Relaxed structures from a DFT study of interstitial F in amorphous InGaZnO4 (cooled at 270 K/ps)

They can include metastable forms and reference structures, such as a clean host or a free molecule. Learned potentials proposed many of the starting structures, and made any amorphous part.

A periodic cell (FGa24In24O96Zn24, charge -1), relaxed in r2SCAN:
169
Lattice="12.9055 0 0 0 12.9055 0 0 0 12.9055" pbc="T T T"
Zn 11.792 1.946 0.043
Zn 11.024 11.13 0.008
O 6.086 9.653 0.097
In 10.247 7.721 0.296
O 0.547 0.943 0.421
Ga 4.07 2.848 0.393
O 2.936 9.894 0.584
In 3.713 6.32 0.804
Zn 1.402 11.342 0.753
In 0.46 6.973 0.878
O 12.616 10.546 0.871
O 5.473 12.441 0.933
O 10.658 5.698 0.989
O 1.149 4.995 1.146
O 9.27 11.28 1.141
O 8.012 4.056 1.161
O 8.494 8.575 1.273
In 9.614 0.454 1.59
O 5.509 2.743 1.631
O 10.636 2.446 1.661
Zn 9.795 4.2 1.815
O 11.719 7.95 1.875
Ga 1.432 1.259 2.006
O 3.001 2.334 1.979
In 6.521 8.657 1.959
O 4.626 7.822 2.065
Ga 3.163 9.029 2.207
O 1.916 7.663 2.287
O 1.956 12.437 2.272
Ga 6.848 3.693 2.444
O 3.8 5.229 2.597
Zn 12.284 9.708 2.571
Zn 6.42 12.015 2.609
Zn 9.062 10.039 2.683
O 8.031 0.206 2.94
In 1.993 4.198 2.898
O 0.606 2.562 3.013
O 11.214 0.214 3.062
Zn 10.761 6.678 3.073
O 7.104 10.269 3.225
In 4.676 1.814 3.287
O 6.551 5.156 3.537
In 11.574 2.238 3.644
O 9.509 5.142 3.594
O 3.75 10.048 3.557
O 10.69 10.244 3.796
O 4.931 12.748 3.824
In 4.747 6.525 3.926
O 6.864 2.542 3.98
O 6.597 7.632 3.956
O 9.267 7.734 4.026
O 0.696 9.472 3.968
In 2.901 11.833 3.987
Ga 8.033 6.296 4.14
In 1.35 7.477 4.318
Ga 11.078 11.95 4.446
Ga 8.12 1.181 4.471
O 9.619 2.268 4.52
O 12.114 7.123 4.534
O 1.632 5.386 4.59
O 4.237 3.088 4.827
O 2.379 0.72 4.912
O 3.413 7.794 5.067
O 11.721 4.14 5.182
In 6.836 9.267 5.247
O 12.795 11.899 5.212
In 6.109 3.988 5.44
In 9.6 4.067 5.546
In 10.391 8.69 5.47
O 12.613 1.814 5.689
Ga 0.49 10.148 5.658
Zn 5.487 12.311 5.66
O 9.956 12.731 5.682
Ga 11.996 5.871 5.828
Ga 3.605 9.482 5.811
O 7.227 0.336 5.888
Ga 0.859 0.374 5.894
O 7.962 5.387 5.855
O 4.83 5.589 5.879
O 5.214 10.429 5.9
O 2.267 10.763 5.886
O 8.649 9.894 5.96
Zn 3.337 1.973 6.099
Zn 2.853 5.077 6.059
F 1.13 8.23 6.431
Ga 0.27 3.408 6.553
O 11.841 9.681 6.573
Zn 10.803 1.309 6.67
O 10.518 6.633 6.739
O 2.212 3.353 6.899
In 8.64 11.715 6.943
O 6.504 7.991 6.96
O 4.653 0.62 7.077
O 6.633 2.974 7.127
O 0.246 5.215 7.092
O 9.923 2.911 7.254
Zn 8.487 6.352 7.476
O 1.66 0.538 7.575
In 4.808 6.958 7.562
Ga 6.472 1.208 7.67
O 3.555 8.796 7.77
O 3.013 5.984 7.858
O 11.922 0.395 7.955
Zn 1.893 7.584 8.221
Ga 3.338 0.182 8.341
O 7.303 12.573 8.326
O 12.748 3.034 8.404
Zn 11.347 9.957 8.418
Zn 11.225 6.869 8.538
O 9.762 11.091 8.543
O 8.654 7.861 8.607
Ga 0.4 1.329 8.742
Zn 2.97 4.157 8.731
Ga 6.987 8.561 8.773
O 8.357 4.887 8.893
O 6.07 10.252 8.913
Zn 6.708 3.776 8.968
Ga 0.207 4.974 9.027
O 3.13 11.413 9.044
O 0.365 6.88 9.075
Ga 4.234 9.923 9.096
In 10.121 3.337 9.248
O 6.384 1.847 9.466
O 5.655 7.414 9.508
O 3.286 1.515 9.551
O 4.702 4.062 9.616
O 11.311 5.1 9.585
O 11.168 8.443 9.552
In 10.877 12.505 9.556
O 9.936 1.369 9.937
O 12.226 11.009 9.902
Ga 6.874 11.694 9.881
O 1.622 4.479 10.065
Ga 4.772 2.25 10.248
In 1.315 11.264 10.223
O 0.674 0.521 10.352
Zn 9.432 8.425 10.375
O 1.488 9.204 10.363
Zn 12.797 8.117 10.575
Ga 8.381 5.363 10.71
O 7.466 8.937 10.819
O 4.281 9.471 10.938
O 8.252 11.77 11.097
O 5.578 12.288 11.108
O 6.861 4.479 11.184
Zn 5.08 5.255 11.18
O 9.466 3.867 11.28
O 9.388 6.673 11.437
Ga 5.787 8.32 11.357
Zn 9.099 0.614 11.469
Ga 1.684 0.873 11.844
Zn 2.639 8.671 11.787
In 11.134 5.127 11.855
O 5.214 2.046 12.026
O 12.438 3.517 12.005
O 10.131 9.498 12.048
O 2.387 12.029 11.987
In 1.551 4.221 12.11
O 12.153 7.039 12.066
O 2.587 2.377 12.158
O 5.225 6.859 12.267
Zn 7.779 3.206 12.368
Ga 6.21 0.55 12.483
O 2.165 7 12.481
In 8.168 10.185 12.518
In 4.457 11.073 12.517
O 10.704 0.248 12.609
O 3.778 4.544 12.589
O 7.87 1.288 12.79

A periodic cell (FGa24In24O96Zn24, charge -1), relaxed in HSE06:
169
Lattice="12.9055 0 0 0 12.9055 0 0 0 12.9055" pbc="T T T"
Zn 11.015 11.116 0.03
Zn 11.792 1.945 0.061
O 6.099 9.648 0.095
In 10.242 7.703 0.296
O 0.558 0.951 0.416
Ga 4.069 2.851 0.403
O 2.961 9.925 0.613
In 3.739 6.328 0.794
Zn 1.402 11.363 0.761
In 0.474 6.982 0.873
O 12.617 10.557 0.888
O 5.483 12.431 0.919
O 10.63 5.693 0.974
O 1.141 5.005 1.129
O 9.249 11.278 1.131
O 7.999 4.034 1.169
O 8.495 8.562 1.278
In 9.626 0.443 1.604
O 10.629 2.443 1.683
O 5.493 2.746 1.655
Zn 9.78 4.201 1.817
O 11.719 7.93 1.86
In 6.529 8.655 1.949
Ga 1.431 1.281 1.999
O 2.996 2.355 1.995
O 4.632 7.837 2.066
Ga 3.163 9.026 2.216
O 1.9 7.684 2.298
O 1.948 12.463 2.282
Ga 6.839 3.692 2.454
O 3.787 5.257 2.589
Zn 12.277 9.688 2.572
Zn 6.423 12.026 2.602
Zn 9.049 10.046 2.671
O 8.037 0.221 2.935
In 1.978 4.223 2.874
O 0.594 2.585 2.992
O 11.207 0.216 3.079
Zn 10.763 6.674 3.083
O 7.088 10.264 3.213
In 4.661 1.829 3.301
O 6.549 5.153 3.547
In 11.578 2.233 3.64
O 9.502 5.136 3.598
O 3.691 10.048 3.592
O 10.675 10.252 3.796
O 4.914 12.764 3.817
In 4.755 6.524 3.919
O 6.603 7.628 3.946
O 6.875 2.554 3.991
O 0.673 9.455 3.98
In 2.885 11.856 3.984
O 9.273 7.717 4.053
Ga 8.034 6.286 4.152
In 1.344 7.469 4.315
Ga 8.119 1.188 4.47
O 9.632 2.255 4.545
O 12.124 7.098 4.527
Ga 11.074 11.948 4.456
O 1.647 5.383 4.574
O 2.36 0.718 4.921
O 4.258 3.071 4.857
O 3.415 7.785 5.055
O 11.709 4.147 5.195
In 6.829 9.262 5.234
O 12.784 11.9 5.23
In 6.114 3.987 5.45
In 9.604 4.057 5.545
In 10.372 8.709 5.469
O 12.629 1.836 5.674
Ga 3.597 9.5 5.736
Ga 0.479 10.146 5.654
Zn 5.482 12.316 5.653
O 9.958 12.727 5.693
Ga 11.984 5.873 5.835
O 7.227 0.333 5.879
Ga 0.844 0.377 5.911
O 7.976 5.371 5.859
O 4.845 5.595 5.865
O 8.629 9.904 5.948
O 5.213 10.427 5.866
O 2.253 10.765 5.874
Zn 2.873 5.062 6.039
Zn 3.318 1.963 6.111
F 1.123 8.222 6.42
Zn 10.809 1.331 6.641
Ga 0.279 3.42 6.558
O 11.832 9.662 6.562
O 10.524 6.646 6.749
O 2.216 3.366 6.902
O 6.489 8.008 6.944
In 8.627 11.719 6.927
O 4.651 0.608 7.09
O 6.626 2.966 7.129
O 0.238 5.223 7.096
O 9.934 2.925 7.266
Zn 8.521 6.329 7.489
In 4.795 6.994 7.525
O 1.687 0.562 7.571
Ga 6.461 1.203 7.672
O 3.032 5.986 7.837
O 3.545 8.8 7.76
O 11.962 0.433 7.916
Zn 1.891 7.563 8.184
O 7.294 12.564 8.315
Ga 3.345 0.161 8.354
O 12.778 3.044 8.406
Zn 11.337 9.954 8.412
Zn 11.255 6.868 8.541
O 9.774 11.123 8.504
O 8.634 7.86 8.6
Ga 0.431 1.345 8.74
Zn 2.978 4.201 8.746
Ga 6.973 8.557 8.758
O 8.365 4.871 8.901
O 6.061 10.247 8.917
Zn 6.708 3.762 8.974
Ga 0.21 4.971 9.033
O 3.115 11.393 9.042
O 0.374 6.879 9.081
Ga 4.226 9.908 9.092
In 10.129 3.33 9.256
O 6.376 1.836 9.463
O 5.632 7.43 9.483
O 11.163 8.444 9.55
In 10.903 12.528 9.479
O 3.299 1.46 9.594
O 4.7 4.041 9.63
O 11.319 5.086 9.592
O 12.243 11.047 9.837
Ga 6.871 11.688 9.874
O 9.98 1.363 9.954
O 1.622 4.495 10.081
In 1.314 11.272 10.229
O 0.686 0.532 10.346
Ga 4.773 2.236 10.257
Zn 9.423 8.401 10.37
O 1.453 9.236 10.436
Zn 12.788 8.116 10.581
Ga 8.396 5.346 10.711
O 7.46 8.922 10.816
O 4.283 9.471 10.941
O 8.248 11.741 11.085
O 5.584 12.278 11.109
O 6.876 4.47 11.179
Zn 5.093 5.229 11.201
O 9.482 3.862 11.278
Ga 5.782 8.311 11.336
O 9.391 6.661 11.434
Zn 9.121 0.567 11.471
Ga 1.695 0.872 11.837
Zn 2.635 8.71 11.82
In 11.14 5.125 11.861
O 5.2 2.038 12.038
O 12.437 3.523 12.021
O 2.38 12.03 11.986
In 1.544 4.204 12.115
O 12.162 7.019 12.074
O 10.124 9.476 12.064
O 2.58 2.38 12.18
O 5.241 6.855 12.261
Zn 7.797 3.197 12.369
Ga 6.209 0.546 12.474
O 2.191 7.036 12.52
In 8.168 10.167 12.506
In 4.478 11.065 12.517
O 10.698 0.245 12.648
O 3.776 4.544 12.602
O 7.866 1.278 12.751
